Relaxed point defects in Mg2GeSiN4 (Pmn21)

Each is one defect in a periodic cell, named by the atoms that it adds and removes. Nearby atoms may have rearranged, and its site needn't be the most stable one. Unless it was free, the lattice is the bulk crystal's, which may come from another functional.

Mn in place of one Mg atom (Ge8Mg15MnN32Si8, charge +3, atomic moments summing to 2 μB), loosely relaxed in r2SCAN:
64
Lattice="6.137 5.7014 -5.0826 6.137 -5.7014 -5.0826 -6.137 5.7014 -5.0826" pbc="T T T"
Mg 4.607 4.754 -12.721
N 4.541 6.773 -12.271
N 3.072 3.575 -12.088
N 6.135 3.678 -11.939
Ge 3.056 3.754 -10.253
Mg 4.642 0.92 -10.19
Mg 10.703 0.921 -10.2
Mn 1.529 0.967 -10.162
Mg 7.672 0.968 -10.168
Si 6.132 3.752 -10.204
Mg 1.529 6.686 -10.166
Mg 4.586 6.655 -10.144
N 1.474 4.616 -9.711
N 4.638 4.604 -9.708
N 0.135 2.045 -9.608
N 2.933 1.935 -9.477
N 6.108 2.149 -9.534
N 0.017 7.917 -9.528
N 9.236 2.052 -9.408
N 3.049 7.799 -9.405
Mg 7.679 -0.936 -7.669
Ge 6.138 2.001 -7.673
Si 9.203 1.957 -7.674
Ge 0.02 7.717 -7.658
Si 3.05 7.676 -7.666
Mg 1.536 -0.965 -7.596
Mg 4.598 -0.949 -7.634
Si 3.047 1.91 -7.624
Ge 0.005 1.956 -7.617
Mg -1.511 4.736 -7.633
Mg 1.534 4.75 -7.602
Mg 4.572 4.735 -7.626
Si -2.989 7.686 -7.64
N 1.594 1.039 -7.183
N 4.524 1.072 -7.199
N 7.738 1.081 -7.183
N -1.574 6.768 -7.182
N 1.602 6.78 -7.189
N 4.516 6.77 -7.195
N 3.07 -2.129 -6.993
N 3.052 3.514 -7.014
N -3.062 3.57 -7.001
N 6.149 -2.019 -6.885
N 0.007 3.626 -6.875
N 6.127 3.676 -6.871
Si 6.166 -1.913 -5.176
Ge -2.989 3.717 -5.166
Si 6.053 3.777 -5.165
Ge 3.065 -1.988 -5.129
Mg 1.526 0.933 -5.1
Mg 4.62 0.955 -5.061
Si 0.019 3.734 -5.132
Ge 3.037 3.678 -5.131
N 1.468 4.625 -4.669
N -4.687 4.835 -4.706
N 1.461 -1.062 -4.606
N 4.706 -1.113 -4.63
N -1.435 4.629 -4.642
N 4.618 4.627 -4.649
N 0.015 2.123 -4.43
N 3.041 2.003 -4.278
Ge -0.079 2.035 -2.583
Mg 1.536 -0.974 -2.526
N 1.612 1.132 -1.842

Mn in place of one Mg atom (Ge8Mg15MnN32Si8, charge +1, atomic moments summing to 3.7 μB), loosely relaxed in r2SCAN:
64
Lattice="6.137 5.7014 -5.0826 6.137 -5.7014 -5.0826 -6.137 5.7014 -5.0826" pbc="T T T"
Mg 4.606 4.749 -12.721
N 4.529 6.769 -12.257
N 3.075 3.569 -12.094
N 6.135 3.667 -11.948
Mg 4.611 0.947 -10.183
Mg 10.75 0.949 -10.172
Mg 7.671 0.966 -10.167
Ge 3.065 3.762 -10.246
Si 6.135 3.757 -10.215
Mg 1.528 6.674 -10.171
Mn 1.586 0.943 -10.119
Mg 4.602 6.667 -10.149
N 1.47 4.643 -9.717
N 4.662 4.632 -9.715
N 0.047 2.132 -9.526
N 6.117 2.153 -9.544
N -0.003 7.857 -9.539
N 9.22 2.045 -9.408
N 3.006 2.052 -9.446
N 3.059 7.759 -9.403
Si 3.05 1.951 -7.651
Ge 6.132 1.999 -7.681
Si 9.199 1.951 -7.673
Ge 0.014 7.701 -7.671
Si 3.071 7.661 -7.667
Mg 1.532 -0.968 -7.625
Mg 4.603 -0.964 -7.625
Mg 7.673 -0.951 -7.642
Ge -0.015 1.989 -7.648
Mg -1.535 4.744 -7.624
Mg 4.588 4.745 -7.621
Mg 1.526 4.75 -7.614
N 1.597 1.058 -7.205
N 4.518 1.073 -7.211
N 7.73 1.073 -7.188
N -1.583 6.775 -7.183
N 1.61 6.776 -7.181
N 4.542 6.774 -7.181
N 3.068 -2.139 -6.994
N 3.055 3.547 -7.001
N -3.071 3.556 -7.002
N 6.148 -2.039 -6.859
N -0.005 3.65 -6.854
N 6.124 3.66 -6.871
Ge 3.067 -1.991 -5.129
Si 6.151 -1.938 -5.133
Mg 1.532 0.95 -5.102
Mg 4.604 0.956 -5.085
Ge -3.06 3.704 -5.148
Si -0.002 3.749 -5.12
Ge 3.051 3.702 -5.126
Si 6.099 3.743 -5.144
N -4.705 4.665 -4.674
N 1.463 -1.063 -4.626
N 4.681 -1.08 -4.635
N -1.474 4.632 -4.639
N 1.459 4.635 -4.647
N 4.649 4.627 -4.649
N 0.014 2.14 -4.434
N 3.056 2.028 -4.315
Ge 0.001 2.001 -2.57
Si 3.105 1.963 -2.582
Mg 1.533 -0.963 -2.529
N 1.648 1.075 -2.009

Mn in place of one Mg atom (Ge8Mg15MnN32Si8, charge -1, atomic moments summing to 3.9 μB), relaxed in r2SCAN:
64
Lattice="6.137 5.7014 -5.0826 6.137 -5.7014 -5.0826 -6.137 5.7014 -5.0826" pbc="T T T"
Mg 4.599 4.744 -12.704
N 4.54 6.77 -12.26
N 3.069 3.547 -12.07
N 6.139 3.667 -11.95
Mn 1.525 0.855 -10.277
Mg 4.538 0.955 -10.17
Mg 7.667 0.957 -10.168
Mg 10.81 0.959 -10.172
Ge 3.059 3.723 -10.201
Si 6.133 3.751 -10.217
Mg 1.533 6.686 -10.179
Mg 4.607 6.671 -10.163
N 4.681 4.645 -9.723
N 1.459 4.671 -9.733
N 6.117 2.142 -9.551
N 0.021 2.194 -9.502
N -0.007 7.847 -9.546
N 9.223 2.029 -9.417
N 3.033 2.074 -9.384
N 3.069 7.753 -9.411
Si 9.214 1.944 -7.681
Ge 0.016 2.003 -7.653
Si 3.053 1.96 -7.658
Ge 6.128 1.991 -7.684
Ge 0.004 7.694 -7.673
Si 3.061 7.653 -7.677
Mg 4.602 -0.96 -7.619
Mg 7.671 -0.964 -7.614
Mg 1.534 -0.938 -7.626
Mg -1.539 4.749 -7.621
Mg 4.597 4.748 -7.626
Mg 1.535 4.751 -7.632
N 4.526 1.07 -7.185
N 7.741 1.07 -7.194
N -1.597 6.772 -7.182
N 1.605 6.772 -7.181
N 4.51 6.766 -7.184
N 1.606 1.077 -7.133
N 3.064 -2.145 -7
N -3.063 3.545 -7.005
N 3.064 3.565 -6.991
N 6.135 -2.044 -6.851
N 6.13 3.657 -6.869
N 0.001 3.675 -6.848
Ge 3.07 -2 -5.132
Si 6.139 -1.928 -5.118
Mg 4.602 0.964 -5.089
Ge -3.057 3.73 -5.131
Ge 3.064 3.725 -5.122
Si 0.004 3.762 -5.115
Si 6.118 3.752 -5.132
Mg 1.532 0.957 -5.043
N 1.464 -1.083 -4.636
N 4.661 -1.057 -4.638
N -4.69 4.588 -4.62
N -1.448 4.642 -4.621
N 1.462 4.641 -4.62
N 4.668 4.639 -4.631
N -0.003 2.156 -4.451
N 3.079 2.051 -4.329
Si 3.084 1.948 -2.597
Ge -0.012 1.984 -2.577
Mg 1.539 -0.976 -2.546
N 1.619 1.052 -2.178

Mn in place of one Mg atom (Ge8Mg15MnN32Si8, atomic moments summing to 4.5 μB), relaxed in r2SCAN:
64
Lattice="6.137 5.7014 -5.0826 6.137 -5.7014 -5.0826 -6.137 5.7014 -5.0826" pbc="T T T"
Mg 4.602 4.744 -12.707
N 4.538 6.771 -12.263
N 3.068 3.557 -12.078
N 6.138 3.662 -11.947
Mn 1.529 0.933 -10.194
Mg 4.584 0.959 -10.167
Mg 7.668 0.962 -10.164
Mg 10.761 0.959 -10.165
Ge 3.064 3.72 -10.214
Si 6.135 3.752 -10.213
Mg 1.532 6.67 -10.171
Mg 4.606 6.663 -10.166
N 1.464 4.647 -9.726
N 4.67 4.637 -9.721
N 6.127 2.147 -9.541
N 0.005 2.168 -9.523
N -0.003 7.844 -9.535
N 9.212 2.041 -9.409
N 3.058 2.06 -9.392
N 3.07 7.739 -9.402
Ge 0.006 1.998 -7.658
Si 3.062 1.956 -7.656
Ge 6.133 1.993 -7.677
Si 9.209 1.951 -7.675
Ge 0 7.696 -7.669
Si 3.067 7.653 -7.668
Mg 4.598 -0.957 -7.625
Mg 7.672 -0.956 -7.626
Mg 1.536 -0.949 -7.624
Mg -1.538 4.746 -7.626
Mg 1.534 4.748 -7.627
Mg 4.602 4.747 -7.624
N 1.603 1.075 -7.154
N 4.532 1.07 -7.183
N 7.74 1.072 -7.186
N -1.605 6.774 -7.182
N 1.602 6.773 -7.178
N 4.536 6.774 -7.179
N 3.066 -2.145 -6.997
N -3.066 3.552 -6.997
N 3.067 3.563 -6.995
N 6.136 -2.038 -6.862
N -0.001 3.668 -6.862
N 6.133 3.656 -6.865
Ge 3.067 -1.995 -5.132
Si 6.137 -1.936 -5.13
Mg 1.531 0.959 -5.066
Mg 4.602 0.962 -5.085
Ge -3.06 3.699 -5.132
Ge 3.065 3.715 -5.131
Si 6.125 3.742 -5.132
Si 0 3.759 -5.13
N 1.465 -1.073 -4.634
N 4.666 -1.064 -4.639
N -4.671 4.595 -4.632
N -1.468 4.635 -4.637
N 1.465 4.638 -4.637
N 4.668 4.634 -4.638
N -0.004 2.155 -4.46
N 3.071 2.05 -4.328
Ge -0.008 2.003 -2.596
Si 3.074 1.959 -2.597
Mg 1.535 -0.965 -2.536
N 1.601 1.072 -2.142

Mn in place of one Mg atom (Ge8Mg15MnN32Si8, charge +2, atomic moments summing to 2.9 μB), loosely relaxed in r2SCAN:
64
Lattice="6.137 5.7014 -5.0826 6.137 -5.7014 -5.0826 -6.137 5.7014 -5.0826" pbc="T T T"
Mg 4.609 4.747 -12.721
N 4.543 6.773 -12.276
N 3.07 3.576 -12.086
N 6.138 3.671 -11.943
Mg 4.617 0.93 -10.178
Mg 10.729 0.929 -10.188
Mg 7.671 0.967 -10.166
Ge 3.058 3.766 -10.244
Si 6.134 3.757 -10.209
Mg 1.531 6.683 -10.173
Mn 1.527 0.96 -10.109
Mg 4.599 6.661 -10.149
N 1.472 4.647 -9.712
N 4.652 4.621 -9.71
N 0.106 2.118 -9.586
N 2.962 2.015 -9.46
N 6.109 2.15 -9.54
N 0.004 7.875 -9.533
N 9.236 2.05 -9.414
N 3.059 7.768 -9.406
Mg 7.678 -0.94 -7.656
Ge 6.137 1.998 -7.678
Si 9.205 1.957 -7.679
Ge 0.011 7.705 -7.664
Si 3.059 7.664 -7.668
Mg 1.536 -0.98 -7.628
Mg 4.596 -0.955 -7.638
Si 3.053 1.936 -7.646
Ge -0.004 1.981 -7.64
Mg -1.524 4.742 -7.624
Mg 4.583 4.739 -7.62
Mg 1.534 4.754 -7.605
Si -3.022 7.674 -7.631
N 1.593 1.042 -7.226
N 4.519 1.073 -7.206
N 7.739 1.078 -7.193
N -1.587 6.771 -7.172
N 1.603 6.779 -7.18
N 4.526 6.772 -7.183
N 3.07 -2.136 -6.996
N 3.054 3.527 -6.999
N -3.062 3.559 -7.005
N 6.146 -2.018 -6.878
N 0.005 3.638 -6.866
N 6.126 3.662 -6.873
Si 6.162 -1.899 -5.163
Ge -3.03 3.702 -5.157
Si 6.095 3.749 -5.156
Ge 3.066 -1.986 -5.132
Mg 1.526 0.938 -5.115
Mg 4.604 0.957 -5.068
Si 0.011 3.74 -5.124
Ge 3.048 3.687 -5.12
N 1.467 4.63 -4.657
N -4.675 4.718 -4.712
N 1.464 -1.061 -4.613
N 4.693 -1.094 -4.63
N -1.454 4.624 -4.645
N 4.647 4.62 -4.649
N 0.019 2.13 -4.428
N 3.036 2.01 -4.279
Ge -0.043 2.02 -2.569
Mg 1.535 -0.965 -2.517
N 1.607 1.094 -1.899

V in place of one Si atom (Ge8Mg16N32Si7V, charge +1), loosely relaxed in r2SCAN:
64
Lattice="6.137 5.7014 -5.0826 6.137 -5.7014 -5.0826 -6.137 5.7014 -5.0826" pbc="T T T"
Mg 4.605 4.735 -12.703
N 4.54 6.773 -12.262
N 3.072 3.549 -12.076
N 6.137 3.655 -11.943
Mg 1.54 0.953 -10.168
Mg 4.594 0.999 -10.171
Mg 7.681 0.999 -10.171
Mg 10.735 0.952 -10.168
Ge 3.069 3.708 -10.214
Si 6.137 3.751 -10.213
Mg 4.585 6.643 -10.173
Mg 1.528 6.662 -10.166
N 1.465 4.636 -9.73
N 4.67 4.631 -9.725
N 0 2.142 -9.558
N 6.137 2.149 -9.532
N 0 7.847 -9.536
N 3.057 2.05 -9.402
N 9.218 2.05 -9.402
N 3.073 7.745 -9.406
Ge 0.001 1.942 -7.71
Si 3.07 1.953 -7.674
Ge 6.138 1.993 -7.669
Si 9.205 1.953 -7.673
Ge 0.001 7.698 -7.673
Si 3.065 7.654 -7.671
Mg 1.532 -0.967 -7.62
Mg 4.586 -0.953 -7.587
Mg 7.689 -0.953 -7.586
Mg 4.609 4.736 -7.634
Mg -1.564 4.762 -7.649
Mg 1.565 4.762 -7.65
N 1.599 1.071 -7.179
N 4.532 1.07 -7.181
N 7.744 1.071 -7.181
N -1.6 6.769 -7.179
N 1.603 6.768 -7.179
N 4.533 6.764 -7.184
N 3.066 -2.152 -6.994
N -3.067 3.557 -6.995
N 3.068 3.556 -6.995
N 6.137 -2.041 -6.871
N 0.001 3.652 -6.902
N 6.138 3.655 -6.861
Ge 3.069 -1.994 -5.132
Si 6.137 -1.947 -5.133
Mg 1.554 0.942 -5.09
Mg 4.611 0.96 -5.084
Ge -3.128 3.698 -5.138
Ge 3.128 3.697 -5.138
Si 6.137 3.745 -5.13
V 0 3.789 -5.118
N 1.467 -1.069 -4.643
N 4.672 -1.066 -4.648
N -4.69 4.638 -4.632
N 4.69 4.638 -4.633
N -1.548 4.661 -4.626
N 1.548 4.66 -4.626
N 0 2.132 -4.43
N 3.065 2.043 -4.323
Mg 1.529 -0.965 -2.552
Si 3.074 1.952 -2.588
Ge 0 1.975 -2.531
N 1.605 1.064 -2.101

V in place of one Si atom (Ge8Mg16N32Si7V, charge -1, atomic moments summing to 1.8 μB), loosely relaxed in r2SCAN:
64
Lattice="6.137 5.7014 -5.0826 6.137 -5.7014 -5.0826 -6.137 5.7014 -5.0826" pbc="T T T"
Mg 4.602 4.737 -12.717
N 4.534 6.763 -12.283
N 3.081 3.545 -12.07
N 6.137 3.657 -11.946
Mg 10.726 0.937 -10.152
Mg 4.579 0.991 -10.176
Mg 7.697 0.992 -10.177
Ge 3.067 3.707 -10.212
Si 6.138 3.752 -10.214
Mg 1.53 6.657 -10.163
Mg 4.59 6.654 -10.183
Mg 1.548 0.937 -10.146
N 1.468 4.635 -9.742
N 4.67 4.628 -9.725
N -0.001 2.124 -9.584
N 6.137 2.149 -9.539
N -0.001 7.839 -9.549
N 3.06 2.06 -9.396
N 9.217 2.06 -9.393
N 3.056 7.74 -9.407
Ge 0.006 2.007 -7.709
Si 3.071 1.956 -7.667
Ge 6.136 1.989 -7.673
Si 9.203 1.954 -7.665
Si 3.068 7.646 -7.674
Ge 0.001 7.695 -7.683
Mg 1.537 -0.969 -7.634
Mg 4.578 -0.956 -7.614
Mg 7.697 -0.955 -7.62
Mg -1.554 4.744 -7.628
Mg 1.556 4.742 -7.624
Mg 4.604 4.742 -7.63
N 1.609 1.054 -7.201
N 4.537 1.076 -7.166
N 7.736 1.079 -7.165
N -1.594 6.777 -7.189
N 1.595 6.776 -7.19
N 4.51 6.753 -7.149
N 3.059 -2.159 -6.987
N -3.089 3.551 -6.992
N 3.092 3.551 -6.994
N 0.002 3.677 -7.011
N 6.139 -2.049 -6.879
N 6.138 3.656 -6.872
Ge 3.071 -1.995 -5.13
Si 6.136 -1.958 -5.141
Mg 1.549 0.955 -5.103
Mg 4.605 0.958 -5.081
Ge -3.11 3.729 -5.117
Ge 3.106 3.728 -5.12
Si 6.135 3.743 -5.136
V -0.002 3.804 -5.073
N 4.668 -1.065 -4.657
N 1.469 -1.072 -4.642
N -4.716 4.622 -4.63
N 4.713 4.623 -4.63
N -1.671 4.75 -4.582
N 1.676 4.756 -4.585
N 0.001 1.986 -4.404
N 3.08 2.039 -4.321
Si 3.069 1.945 -2.588
Ge 0.001 1.954 -2.576
Mg 1.534 -0.957 -2.547
N 1.629 1.053 -2.062

V in place of one Si atom (Ge8Mg16N32Si7V, charge -3, atomic moments summing to 1.8 μB), loosely relaxed in r2SCAN:
64
Lattice="6.137 5.7014 -5.0826 6.137 -5.7014 -5.0826 -6.137 5.7014 -5.0826" pbc="T T T"
Mg 4.627 4.802 -12.706
N 3.099 3.543 -12.063
N 4.112 6.63 -12.117
N 6.137 3.652 -11.955
Mg 4.587 0.988 -10.178
Mg 7.687 0.989 -10.186
Ge 3.078 3.722 -10.21
Si 6.137 3.77 -10.227
Mg 1.54 6.679 -10.212
Mg 4.559 6.66 -10.175
Mg 1.539 0.97 -10.113
Mg 10.727 0.969 -10.122
N 1.468 4.66 -9.762
N -0.007 2.17 -9.691
N 4.681 4.631 -9.7
N 6.139 2.171 -9.588
N -0.003 7.857 -9.555
N 3.085 2.076 -9.378
N 9.186 2.079 -9.384
N 3.034 7.762 -9.38
Ge -0.006 1.637 -7.733
Ge 6.147 2.071 -7.715
Si 3.049 7.648 -7.66
Ge -0.001 7.688 -7.687
Mg 1.509 -0.896 -7.621
Mg 4.53 -0.896 -7.626
Mg 7.734 -0.899 -7.629
Si 3.198 1.941 -7.633
Si 9.089 1.949 -7.64
Mg -1.514 4.647 -7.637
Mg 1.517 4.642 -7.636
Mg 4.604 4.788 -7.624
N 4.683 1.122 -7.197
N 7.615 1.121 -7.193
N -1.587 6.739 -7.193
N 1.585 6.735 -7.2
N 4.498 6.777 -7.136
N 3.034 -2.165 -6.984
N 2.072 0.902 -7.008
N 0 3.452 -7.038
N -3.126 3.573 -6.996
N 3.13 3.569 -6.995
N 6.134 -1.983 -6.94
N 6.14 3.732 -6.873
Si 6.133 -1.934 -5.187
Ge 3.054 -1.977 -5.132
Mg 1.582 0.958 -5.086
Mg 4.587 0.98 -5.136
Ge -3.12 3.734 -5.121
Ge 3.12 3.734 -5.12
V -0.001 3.763 -5.136
Si 6.137 3.773 -5.135
N 4.662 -1.038 -4.681
N 1.452 -1.071 -4.613
N -4.711 4.64 -4.628
N 4.71 4.642 -4.629
N -1.665 4.743 -4.608
N 1.663 4.745 -4.611
N 0 1.964 -4.389
N 3.102 2.066 -4.29
Ge -0.001 1.986 -2.559
Si 3.087 1.951 -2.571
Mg 1.537 -0.908 -2.539
N 1.638 1.081 -2.047

V in place of one Si atom (Ge8Mg16N32Si7V, charge -2, atomic moments summing to 2.4 μB), loosely relaxed in r2SCAN:
64
Lattice="6.137 5.7014 -5.0826 6.137 -5.7014 -5.0826 -6.137 5.7014 -5.0826" pbc="T T T"
Mg 4.597 4.736 -12.715
N 4.509 6.748 -12.284
N 3.081 3.537 -12.075
N 6.138 3.662 -11.949
Mg 4.585 0.993 -10.181
Mg 7.69 0.993 -10.182
Ge 3.066 3.719 -10.209
Si 6.137 3.767 -10.214
Mg 1.531 6.654 -10.165
Mg 4.599 6.656 -10.191
Mg 1.553 0.937 -10.142
Mg 10.723 0.937 -10.143
N 1.453 4.639 -9.743
N 4.677 4.64 -9.725
N 0 2.124 -9.59
N 0 7.841 -9.552
N 6.137 2.161 -9.54
N 3.066 2.06 -9.397
N 9.209 2.06 -9.397
N 3.059 7.735 -9.405
Si 3.079 1.944 -7.669
Si 9.197 1.945 -7.669
Ge 0.001 2 -7.699
Ge 6.138 1.991 -7.666
Si 3.066 7.64 -7.671
Ge 0 7.691 -7.68
Mg 1.541 -0.966 -7.633
Mg 4.569 -0.951 -7.615
Mg 7.706 -0.951 -7.617
Mg -1.549 4.738 -7.624
Mg 1.55 4.738 -7.623
Mg 4.603 4.747 -7.639
N 1.63 1.047 -7.202
N 4.54 1.075 -7.164
N 7.736 1.075 -7.164
N -1.597 6.771 -7.192
N 1.598 6.771 -7.192
N 4.492 6.744 -7.138
N 3.057 -2.165 -6.992
N -3.092 3.545 -6.995
N 3.093 3.545 -6.995
N 0 3.678 -6.996
N 6.138 -2.052 -6.898
N 6.138 3.668 -6.874
Si 6.138 -1.96 -5.154
Ge 3.072 -1.983 -5.126
Mg 1.538 0.954 -5.109
Mg 4.607 0.953 -5.082
Ge -3.117 3.725 -5.119
Ge 3.117 3.725 -5.12
Si 6.137 3.744 -5.138
V -0.001 3.839 -5.045
N 4.685 -1.062 -4.661
N 1.461 -1.061 -4.642
N -4.721 4.622 -4.628
N 4.721 4.622 -4.629
N -1.698 4.764 -4.578
N 1.698 4.764 -4.58
N 0 2.001 -4.403
N 3.078 2.034 -4.323
Mg 1.535 -0.954 -2.556
Ge 0.001 1.928 -2.569
Si 3.072 1.938 -2.588
N 1.647 1.043 -2.055

V in place of one Si atom (Ge8Mg16N32Si7V, atomic moments summing to 0.9 μB), loosely relaxed in r2SCAN:
64
Lattice="6.137 5.7014 -5.0826 6.137 -5.7014 -5.0826 -6.137 5.7014 -5.0826" pbc="T T T"
Mg 4.605 4.734 -12.708
N 4.537 6.766 -12.27
N 3.075 3.544 -12.078
N 6.137 3.65 -11.945
Mg 1.54 0.942 -10.156
Mg 10.735 0.942 -10.156
Mg 4.588 0.982 -10.169
Mg 7.687 0.981 -10.169
Ge 3.068 3.703 -10.216
Si 6.137 3.746 -10.214
Mg 4.598 6.65 -10.175
Mg 1.53 6.652 -10.169
N 1.468 4.63 -9.734
N 4.67 4.626 -9.726
N 0 2.133 -9.564
N 6.137 2.142 -9.537
N 0 7.836 -9.541
N 3.059 2.048 -9.402
N 9.215 2.048 -9.402
N 3.064 7.73 -9.405
Si 3.07 1.949 -7.673
Si 9.205 1.949 -7.673
Ge 0 1.981 -7.699
Ge 6.138 1.987 -7.672
Si 3.067 7.644 -7.67
Ge 0.001 7.688 -7.676
Mg 1.533 -0.967 -7.625
Mg 4.583 -0.96 -7.606
Mg 7.691 -0.959 -7.607
Mg 4.607 4.735 -7.632
Mg -1.56 4.753 -7.642
Mg 1.56 4.753 -7.643
N 1.602 1.065 -7.187
N 4.535 1.068 -7.178
N 7.741 1.068 -7.178
N -1.598 6.767 -7.18
N 1.6 6.767 -7.18
N 4.521 6.755 -7.161
N 3.062 -2.158 -6.995
N -3.078 3.548 -6.998
N 3.079 3.548 -6.997
N 6.137 -2.044 -6.871
N 6.137 3.65 -6.866
N 0 3.681 -6.95
Ge 3.069 -1.998 -5.133
Si 6.137 -1.955 -5.135
Mg 1.54 0.948 -5.093
Mg 4.608 0.951 -5.086
Ge -3.123 3.699 -5.131
Ge 3.123 3.699 -5.131
Si 6.137 3.738 -5.131
V -0.001 3.802 -5.101
N 4.669 -1.07 -4.651
N 1.467 -1.075 -4.643
N -4.702 4.625 -4.63
N 4.702 4.624 -4.631
N -1.607 4.683 -4.614
N 1.606 4.682 -4.614
N 0.001 2.078 -4.404
N 3.073 2.029 -4.323
Si 3.072 1.943 -2.588
Mg 1.53 -0.966 -2.549
Ge 0.001 1.965 -2.545
N 1.618 1.054 -2.079

Pt in place of one Si atom (Ge8Mg16N32PtSi7, atomic moments summing to 1.6 μB), loosely relaxed in r2SCAN:
64
Lattice="6.137 5.7014 -5.0826 6.137 -5.7014 -5.0826 -6.137 5.7014 -5.0826" pbc="T T T"
Mg 4.605 4.726 -12.71
N 4.542 6.756 -12.271
N 3.079 3.538 -12.079
N 6.137 3.65 -11.941
Mg 1.55 0.937 -10.156
Mg 10.731 0.939 -10.15
Mg 4.586 1.013 -10.184
Mg 7.684 1.012 -10.194
Ge 3.071 3.708 -10.22
Si 6.138 3.754 -10.21
Mg 1.518 6.645 -10.17
Mg 4.579 6.649 -10.184
N 1.47 4.63 -9.746
N 4.668 4.631 -9.729
N 0.005 2.129 -9.552
N 6.138 2.153 -9.532
N -0.005 7.835 -9.545
N 3.058 2.06 -9.403
N 9.217 2.055 -9.389
N 3.048 7.721 -9.399
Ge 0.022 1.934 -7.693
Si 3.086 1.945 -7.679
Si 9.213 1.947 -7.665
Ge 6.145 1.987 -7.669
Mg -1.544 4.754 -7.662
Mg 1.622 4.778 -7.661
Si 3.066 7.639 -7.664
Ge -0.002 7.692 -7.68
Mg 1.537 -0.978 -7.626
Mg 7.698 -0.964 -7.616
Mg 4.627 4.737 -7.638
Mg 4.562 -0.952 -7.521
N 1.628 1.043 -7.19
N 4.549 1.077 -7.162
N 7.747 1.069 -7.171
N -1.599 6.765 -7.192
N 1.593 6.776 -7.19
N 4.515 6.75 -7.154
N 3.05 -2.172 -6.976
N -3.052 3.55 -6.974
N 3.102 3.543 -7.005
N 0.08 3.679 -7.047
N 6.142 -2.057 -6.881
N 6.15 3.651 -6.867
Ge 3.062 -2.001 -5.122
Si 6.146 -1.966 -5.142
Mg 1.544 0.951 -5.1
Mg 4.607 0.952 -5.076
Ge -3.192 3.681 -5.108
Ge 3.148 3.679 -5.146
Si 6.12 3.734 -5.135
Pt -0.102 4.028 -5.127
N 4.675 -1.074 -4.67
N 1.469 -1.072 -4.635
N -4.744 4.626 -4.623
N 4.702 4.622 -4.627
N 1.737 4.762 -4.622
N -1.831 4.795 -4.49
N -0.013 2.016 -4.424
N 3.071 2.024 -4.325
Si 3.065 1.939 -2.591
Ge -0.005 1.956 -2.573
Mg 1.544 -0.964 -2.544
N 1.615 1.051 -2.078

Pt in place of one Si atom (Ge8Mg16N32PtSi7, charge +2), loosely relaxed in r2SCAN:
64
Lattice="6.137 5.7014 -5.0826 6.137 -5.7014 -5.0826 -6.137 5.7014 -5.0826" pbc="T T T"
Mg 4.608 4.731 -12.696
N 4.535 6.768 -12.264
N 3.08 3.545 -12.068
N 6.137 3.653 -11.938
Mg 1.539 0.957 -10.159
Mg 10.733 0.958 -10.157
Mg 4.581 1.051 -10.192
Mg 7.693 1.056 -10.192
Ge 3.075 3.709 -10.21
Si 6.136 3.752 -10.211
Mg 4.554 6.614 -10.196
Mg 1.52 6.67 -10.159
N 1.468 4.644 -9.756
N 4.671 4.628 -9.717
N -0.001 2.153 -9.55
N 6.136 2.15 -9.528
N 0 7.856 -9.533
N 3.046 2.059 -9.395
N 9.226 2.061 -9.395
N 3.079 7.742 -9.405
Ge 0 1.92 -7.707
Si 3.068 1.955 -7.671
Ge 6.136 1.998 -7.666
Si 9.205 1.956 -7.672
Mg -1.595 4.788 -7.688
Mg 1.589 4.786 -7.691
Ge -0.001 7.702 -7.672
Si 3.065 7.657 -7.666
Mg 1.529 -0.97 -7.613
Mg 4.613 4.737 -7.635
Mg 4.565 -0.934 -7.509
Mg 7.708 -0.932 -7.499
N 1.601 1.067 -7.179
N 4.53 1.088 -7.169
N 7.744 1.089 -7.168
N -1.603 6.773 -7.187
N 1.601 6.771 -7.186
N 4.529 6.76 -7.175
N 3.056 -2.156 -6.986
N -3.063 3.563 -6.99
N 3.059 3.563 -6.991
N -0.007 3.685 -6.979
N 6.136 -2.037 -6.877
N 6.136 3.66 -6.856
Ge 3.062 -1.99 -5.129
Si 6.135 -1.94 -5.134
Mg 1.58 0.914 -5.11
Mg 4.616 0.967 -5.077
Ge -3.177 3.676 -5.146
Ge 3.186 3.676 -5.147
Si 6.139 3.746 -5.131
Pt 0.011 3.858 -5.058
N 4.667 -1.057 -4.67
N 1.464 -1.073 -4.634
N -4.697 4.646 -4.623
N 4.702 4.647 -4.622
N -1.644 4.722 -4.57
N 1.653 4.726 -4.565
N -0.004 2.065 -4.415
N 3.056 2.043 -4.323
Mg 1.522 -0.964 -2.552
Si 3.07 1.956 -2.585
Ge -0.003 1.967 -2.487
N 1.604 1.061 -2.096
